Relaxed structures from a DFT study of the aqueous equilibrium [Pb(NH3)2(H2O)2]²⁺ + H2O ⇌ [Pb(NH3)2(OH)(H2O)2]⁺ + H⁺

They can include metastable forms and fragments. Learned potentials proposed many of the starting structures.

A dissolved species (10 H, 2 N, 2 O and 1 Pb atoms, charge +2, singlet), relaxed in B3LYP-D4 in a continuum of water:
15
pbc="F F F"
Pb 0.009 -0.714 -1.204
N 1.277 -0.74 0.907
H 0.687 -0.996 1.704
H 2.042 -1.419 0.864
H 1.692 0.174 1.11
N -1.167 1.131 -0.057
H -1.939 1.489 -0.626
H -1.561 0.827 0.838
H -0.538 1.916 0.134
O -1.531 -2.153 0.346
O 1.79 1.151 -1.583
H -1.841 -1.682 1.137
H 1.703 1.909 -0.981
H -2.342 -2.425 -0.116
H 1.72 1.532 -2.474

A dissolved species (8 H, 2 N, 1 O and 1 Pb atoms, charge +2, singlet), relaxed in B3LYP-D4 in a continuum of water:
12
pbc="F F F"
Pb 1.132 -0.436 -1.114
N -0.959 -1.499 -0.379
H -1.496 -1.843 -1.18
H -0.773 -2.301 0.232
H -1.56 -0.851 0.139
N 1.195 0.266 1.248
H 0.294 0.635 1.566
H 1.895 0.998 1.394
H 1.439 -0.518 1.862
O -0.385 1.497 -1.431
H -0.871 1.752 -0.628
H 0.089 2.299 -1.71

A dissolved species (10 H, 2 N, 2 O and 1 Pb atoms, charge +2, singlet), relaxed in B3LYP-D4 in a continuum of water:
15
pbc="F F F"
Pb -0.206 -0.835 1.135
N -0.17 -1.08 -1.319
H -1.112 -1.213 -1.697
H 0.233 -0.261 -1.784
H 0.389 -1.892 -1.593
N 0.287 1.54 0.694
H -0.272 2.146 1.302
H 1.272 1.758 0.867
H 0.079 1.804 -0.273
O -2.516 0.225 0.572
O 2.317 -1.037 0.533
H -2.584 0.584 -0.328
H 2.881 -0.97 1.321
H 2.638 -0.341 -0.064
H -3.234 -0.426 0.634

A dissolved species (10 H, 2 N, 2 O and 1 Pb atoms, charge +2, singlet), relaxed in B3LYP-D4 in a continuum of water:
15
pbc="F F F"
Pb 0.022 -0.69 -1.221
N -1.611 -0.036 0.509
H -1.245 0.687 1.134
H -2.466 0.333 0.084
H -1.878 -0.836 1.09
N 1.634 0.46 0.247
H 1.446 0.279 1.237
H 1.614 1.474 0.109
H 2.588 0.143 0.054
O 0.593 -2.499 0.56
O -0.621 1.759 -1.847
H 0.401 -2.231 1.474
H 0.072 -3.307 0.423
H -0.188 2.045 -2.668
H -0.36 2.419 -1.184

A dissolved species (10 H, 2 N, 2 O and 1 Pb atoms, charge +2, singlet), relaxed in B3LYP-D4 in a continuum of water:
15
pbc="F F F"
Pb -0.878 -0.96 -0.492
N 0.115 -0.388 1.688
H 1.132 -0.277 1.632
H -0.271 0.485 2.057
H -0.073 -1.121 2.379
N 0.474 0.974 -1.229
H 0.133 1.85 -0.822
H 1.457 0.871 -0.961
H 0.445 1.078 -2.247
O -2.457 0.929 0.367
O 1.448 -2.133 -0.59
H 2.205 -1.53 -0.501
H -2.064 1.817 0.34
H -3.254 0.993 -0.185
H 1.589 -2.587 -1.437

A dissolved species (10 H, 2 N, 2 O and 1 Pb atoms, charge +2, singlet), relaxed in B3LYP-D4 in a continuum of water:
15
pbc="F F F"
Pb 1.204 0.502 -0.572
N -0.158 -1.554 -0.683
H -0.602 -1.767 0.215
H 0.42 -2.36 -0.937
H -0.901 -1.477 -1.384
N -0.545 1.246 1.003
H -1.422 0.733 0.875
H -0.752 2.24 0.871
H -0.255 1.121 1.977
O -0.685 1.183 -2.231
O 1.917 -0.642 1.658
H 2.719 -1.178 1.545
H -1.587 1.087 -1.883
H -0.615 2.117 -2.488
H 1.261 -1.251 2.034

A dissolved species with 12 outer waters (34 H, 2 N, 14 O and 1 Pb atoms, charge +2, singlet), relaxed in B3LYP-D4 in a continuum of water:
51
pbc="F F F"
Pb -0.972 -0.614 -2.288
N -2.344 -0.197 -0.283
H -1.76 0.03 0.524
H -3.008 0.571 -0.406
H -2.878 -1.037 -0.047
N 0.961 0.15 -0.996
H 0.674 0.528 -0.089
H 1.506 0.87 -1.474
H 1.591 -0.632 -0.809
O -0.401 -2.594 -0.714
O -1.207 1.924 -2.408
H -0.127 -2.255 0.179
H -1.216 -3.127 -0.535
H -0.387 2.219 -2.881
H -1.138 2.306 -1.499
O 2.168 -3.218 -1.518
H 2.352 -2.692 -2.311
H 1.21 -3.075 -1.336
O -3.522 2.646 1.445
H -2.711 2.796 0.903
H -4.175 2.281 0.828
O 3.956 0.577 0.396
H 4.913 0.684 0.505
H 3.74 1.056 -0.432
O -2.629 -3.911 0.156
H -3.458 -3.47 -0.082
H -2.431 -3.613 1.079
O 3.067 -2.036 0.857
H 2.856 -2.446 -0.013
H 3.4 -1.134 0.646
O 0.02 1.035 1.904
H -0.808 0.968 2.456
H 0.693 1.422 2.484
O -1.079 2.882 0.158
H -0.587 2.272 0.762
H -0.652 3.747 0.255
O 0.485 -1.718 1.707
H 0.356 -0.748 1.797
H 1.447 -1.841 1.498
O 1.102 2.543 -3.73
H 1.881 2.424 -3.143
H 1.18 3.445 -4.076
O -2.359 0.842 3.16
H -2.883 1.436 2.566
H -2.715 -0.047 3.01
O -1.753 -3.075 2.622
H -2.294 -2.412 3.078
H -0.924 -2.604 2.376
O 3.302 2.068 -1.987
H 4.009 1.814 -2.602
H 3.551 2.959 -1.689

A dissolved species with 12 outer waters (32 H, 2 N, 13 O and 1 Pb atoms, charge +2, singlet), relaxed in B3LYP-D4 in a continuum of water:
48
pbc="F F F"
Pb 1.156 -1.573 -0.187
N -1.214 -2.438 -0.009
H -1.275 -3.38 -0.403
H -1.551 -2.484 0.955
H -1.861 -1.843 -0.532
N 0.341 0.512 0.821
H -0.665 0.494 1.019
H 0.525 1.3 0.197
H 0.831 0.692 1.7
O 0.001 -0.42 -2.196
H -0.9 -0.15 -1.891
H 0.472 0.439 -2.329
O 1.097 2.092 -2.309
H 1.334 2.479 -3.184
H 0.24 2.511 -2.042
O 2.96 -0.424 3.201
H 2.669 0.389 3.641
H 3.197 -0.156 2.278
O -1.602 -1.697 3.087
H -0.63 -1.807 2.931
H -1.713 -1.634 4.047
O 1.725 -4.703 2.635
H 1.97 -5.083 1.777
H 1 -5.265 2.952
O -2.413 0.468 -1.215
H -3.269 0.299 -1.672
H -2.574 0.344 -0.251
O 0.989 -2.083 2.371
H 1.69 -1.513 2.783
H 1.269 -3.022 2.502
O -4.764 0.052 -2.599
H -5.555 0.31 -2.098
H -4.921 -0.876 -2.836
O 3.437 0.044 0.563
H 3.3 0.968 0.217
H 4.303 -0.236 0.231
O -1.364 2.978 -1.526
H -1.375 3.408 -0.658
H -1.803 2.102 -1.388
O -2.711 0.214 1.504
H -2.334 -0.452 2.133
H -2.913 0.998 2.035
O 2.979 2.51 -0.411
H 2.273 2.403 -1.103
H 2.604 3.114 0.247
O 1.867 3.115 -4.759
H 1.236 2.923 -5.47
H 1.946 4.082 -4.76

A dissolved species with 12 outer waters (36 H, 2 N, 15 O and 1 Pb atoms, charge +2, singlet), relaxed in B3LYP-D4 in a continuum of water:
54
pbc="F F F"
Pb 1.706 -0.497 -1.215
N -0.45 0.192 -0.272
H -0.355 0.963 0.393
H -1.074 0.501 -1.02
H -0.909 -0.58 0.212
N 2.72 1.11 0.477
H 2.279 1.008 1.394
H 2.618 2.083 0.184
H 3.719 0.927 0.592
O 1.617 -1.848 0.991
O 1.065 1.805 -2.336
H 1.512 -1.206 1.73
H 0.764 -2.339 0.974
H 1.905 2.168 -2.714
H 0.818 2.443 -1.622
O 0.111 -2.745 -1.809
H -0.177 -3.003 -0.911
H -0.68 -2.305 -2.199
O -0.883 -3.108 0.896
H -1.726 -2.787 0.476
H -1.003 -4.07 1.083
O -0.104 2.429 2.069
H 0.285 1.601 2.441
H -1.036 2.418 2.331
O 3.441 2.949 -3.051
H 4.18 2.338 -2.91
H 3.424 3.526 -2.247
O -1.239 1.052 -3.602
H -0.394 1.36 -3.189
H -1.871 1.77 -3.447
O 0.513 3.582 -0.326
H -0.183 4.234 -0.497
H 0.287 3.169 0.545
O -1.293 -1.442 3.045
H -1.549 -1.913 3.853
H -1.122 -2.14 2.363
O 0.96 0.041 2.949
H 1.441 0.055 3.791
H 0.136 -0.486 3.119
O 3.06 4.537 -0.841
H 2.161 4.241 -0.564
H 3.629 4.371 -0.074
O -2.1 -1.373 -2.754
H -2.595 -1.756 -3.493
H -1.811 -0.473 -3.059
O -3.1 -2.034 -0.231
H -2.803 -1.701 -1.107
H -3.212 -1.241 0.341
O -3.256 -0.008 1.7
H -2.567 -0.447 2.251
H -2.857 0.831 1.424
O -1.12 -5.79 1.473
H -0.853 -6.35 0.727
H -2.031 -6.065 1.667

A dissolved species (7 H, 2 N, 1 O and 1 Pb atoms, charge +1, singlet), relaxed in B3LYP-D4 in a continuum of water:
11
pbc="F F F"
Pb -0.63 -0.291 1.551
N 0.822 1.405 0.435
H 1.309 1.008 -0.374
H 0.29 2.215 0.105
H 1.538 1.754 1.078
N -1.339 -0.612 -0.819
H -0.535 -0.768 -1.433
H -1.955 -1.424 -0.911
H -1.85 0.199 -1.182
O 0.973 -1.805 1.212
H 1.376 -1.682 0.338

A dissolved species (9 H, 2 N, 2 O and 1 Pb atoms, charge +1, singlet), relaxed in B3LYP-D4 in a continuum of water:
14
pbc="F F F"
Pb -0.161 -1.076 0.605
N -1.15 0.861 -0.628
H -1.903 1.322 -0.11
H -0.432 1.566 -0.816
H -1.534 0.569 -1.531
N 0.131 0.786 2.315
H 0.676 0.469 3.121
H 0.629 1.582 1.908
H -0.761 1.136 2.675
O -0.175 -1.851 -2.103
O 1.869 -0.334 0.004
H 0.555 -1.372 -2.529
H 0.081 -2.784 -2.17
H 2.176 -0.873 -0.741

A dissolved species (7 H, 2 N, 1 O and 1 Pb atoms, charge +1, singlet), relaxed in B3LYP-D4 in a continuum of water:
11
pbc="F F F"
Pb 1.357 1.023 0.12
N 0.774 -1.162 -0.94
H 0.932 -1.954 -0.31
H 1.336 -1.326 -1.781
H -0.21 -1.187 -1.223
N -0.589 0.35 1.537
H -0.858 1.103 2.176
H -1.41 0.13 0.964
H -0.384 -0.475 2.107
O -0.07 2.012 -1.28
H -0.879 1.485 -1.37

A dissolved species (9 H, 2 N, 2 O and 1 Pb atoms, charge +1, singlet), relaxed in B3LYP-D4 in a continuum of water:
14
pbc="F F F"
Pb -1.179 0.261 -0.461
N 0.492 0.272 -2.384
H 0.562 -0.636 -2.852
H 0.237 0.959 -3.098
H 1.429 0.515 -2.051
N 0.596 -1.278 0.412
H 0.843 -2.019 -0.249
H 1.451 -0.752 0.615
H 0.302 -1.728 1.283
O 0.108 1.989 0.16
O -1.661 0.269 2.295
H -0.823 0.311 2.781
H -0.281 2.391 0.952
H -2.076 -0.555 2.597

A dissolved species with 12 outer waters (33 H, 2 N, 14 O and 1 Pb atoms, charge +1, singlet), relaxed in B3LYP-D4 in a continuum of water:
50
pbc="F F F"
Pb -0.826 -0.707 1.51
N -1.089 1.188 -0.077
H -1.713 1.905 0.297
H -0.169 1.612 -0.233
H -1.457 0.892 -0.982
N 0.151 1.216 2.832
H 0.613 0.863 3.679
H 0.854 1.717 2.283
H -0.558 1.893 3.119
O -0.936 -1.868 -1.008
O 1.412 -0.84 0.897
H -0.579 -1.252 -1.697
H -0.234 -2.549 -0.912
H 1.531 -1.626 0.334
O -4.534 0.572 0.127
H -4.491 1.373 -0.417
H -4.166 -0.144 -0.445
O 3.777 2.127 1.967
H 3.627 1.21 2.309
H 3.397 2.711 2.641
O 1.775 -2.249 -3.432
H 1.059 -1.568 -3.419
H 1.543 -2.848 -4.157
O -2.765 0.043 -3.736
H -3.136 -0.45 -2.967
H -3.102 0.947 -3.643
O -3.223 0.834 2.532
H -2.913 1.751 2.589
H -3.688 0.779 1.663
O 1.334 2.014 -2.687
H 1.63 1.9 -1.746
H 0.787 2.813 -2.685
O 3.199 -0.451 2.719
H 2.52 -0.678 1.991
H 3.913 -1.099 2.639
O -3.538 -1.41 -1.498
H -4.098 -2.19 -1.63
H -2.636 -1.75 -1.269
O 2.003 1.513 -0.14
H 1.799 0.588 0.194
H 2.639 1.876 0.512
O 1.739 -0.31 5.028
H 2.227 0.244 5.655
H 2.338 -0.396 4.245
O 1.454 -3.238 -0.897
H 1.649 -2.988 -1.835
H 1.643 -4.186 -0.829
O -0.104 -0.283 -3.072
H 0.354 0.585 -2.942
H -1.012 -0.084 -3.404

A dissolved species with 12 outer waters (31 H, 2 N, 13 O and 1 Pb atoms, charge +1, singlet), relaxed in B3LYP-D4 in a continuum of water:
47
pbc="F F F"
Pb 1.516 -0.082 0.193
N 1.717 -1.583 -1.754
H 2.223 -2.443 -1.534
H 2.192 -1.119 -2.537
H 0.778 -1.835 -2.08
N -0.323 -1.63 0.774
H -0.989 -1.143 1.385
H -0.828 -1.942 -0.059
H 0.013 -2.459 1.269
O -0.099 0.978 -1.089
H -0.569 0.311 -1.629
O -0.351 1.167 6.058
H -1.284 1.212 5.75
H -0.354 0.514 6.774
O 1.359 2.336 -2.835
H 1.895 1.634 -3.262
H 0.805 1.839 -2.157
O -0.437 2.519 -4.862
H 0.192 2.552 -4.09
H -1.299 2.774 -4.499
O -0.067 -0.158 -5.103
H -0.299 0.808 -5.118
H -0.311 -0.508 -5.973
O -2.906 1.302 4.914
H -3.285 2.196 4.914
H -3.592 0.744 5.314
O 1.663 -2.257 3.635
H 0.928 -2.878 3.75
H 1.245 -1.353 3.643
O 0.644 0.241 3.616
H -0.216 0.276 3.131
H 0.406 0.546 4.522
O 2.881 -2.454 1.192
H 2.529 -3.237 0.743
H 2.439 -2.449 2.078
O -1.721 2.26 0.499
H -1.123 1.768 -0.159
H -2.548 2.424 0.023
O -1.863 0.367 2.453
H -2.318 0.721 3.246
H -1.881 1.089 1.775
O -1.162 -1.141 -2.767
H -2.112 -1.298 -2.867
H -0.853 -0.84 -3.654
O 2.516 0.1 -4.152
H 1.665 -0.067 -4.623
H 3.184 0.199 -4.846

A dissolved species with 12 outer waters (35 H, 2 N, 15 O and 1 Pb atoms, charge +1, singlet), relaxed in B3LYP-D4 in a continuum of water:
53
pbc="F F F"
Pb -2.039 -0.37 -0.969
N -1.572 1.074 -3.025
H -0.577 1.298 -3.103
H -1.839 0.548 -3.864
H -2.085 1.959 -3.034
N -2.142 1.965 0.028
H -1.205 2.369 0.099
H -2.533 1.959 0.972
H -2.708 2.605 -0.534
O -1.953 -0.776 1.797
O 0.198 -0.195 -0.57
O -0.87 -2.104 -2.977
H -1.25 -1.367 2.141
H -1.854 0.045 2.327
H 0.668 -0.195 -1.423
H 0.051 -1.759 -3.026
H -0.825 -2.914 -2.416
O -0.639 -4.207 -1.202
H -1.471 -4.374 -0.735
H -0.09 -3.667 -0.573
O -1.544 1.462 3.447
H -2.105 1.483 4.236
H -1.464 2.407 3.145
O 0.877 3.758 0.875
H 0.661 3.916 -0.057
H 1.181 2.811 0.916
O 3.291 -2.049 -1.072
H 2.539 -2.346 -0.508
H 3.635 -1.249 -0.609
O 0.928 0.35 3.626
H 0.044 0.796 3.684
H 1.428 0.633 4.406
O 0.929 -2.583 0.281
H 0.784 -2.568 1.252
H 0.619 -1.674 -0.028
O 4.112 0.229 0.303
H 3.248 0.622 0.595
H 4.514 0.902 -0.268
O -1.202 4.011 2.612
H -0.475 3.951 1.939
H -1.977 4.318 2.117
O 1.662 -0.973 -2.983
H 2.133 -0.77 -3.805
H 2.33 -1.385 -2.374
O -2.53 -1.24 -4.959
H -1.923 -1.647 -4.294
H -2.133 -1.447 -5.817
O 1.676 1.185 1.07
H 1.468 0.885 1.984
H 1.068 0.655 0.459
O 0.24 -2.189 2.93
H 0.579 -1.342 3.311
H 0.14 -2.802 3.673
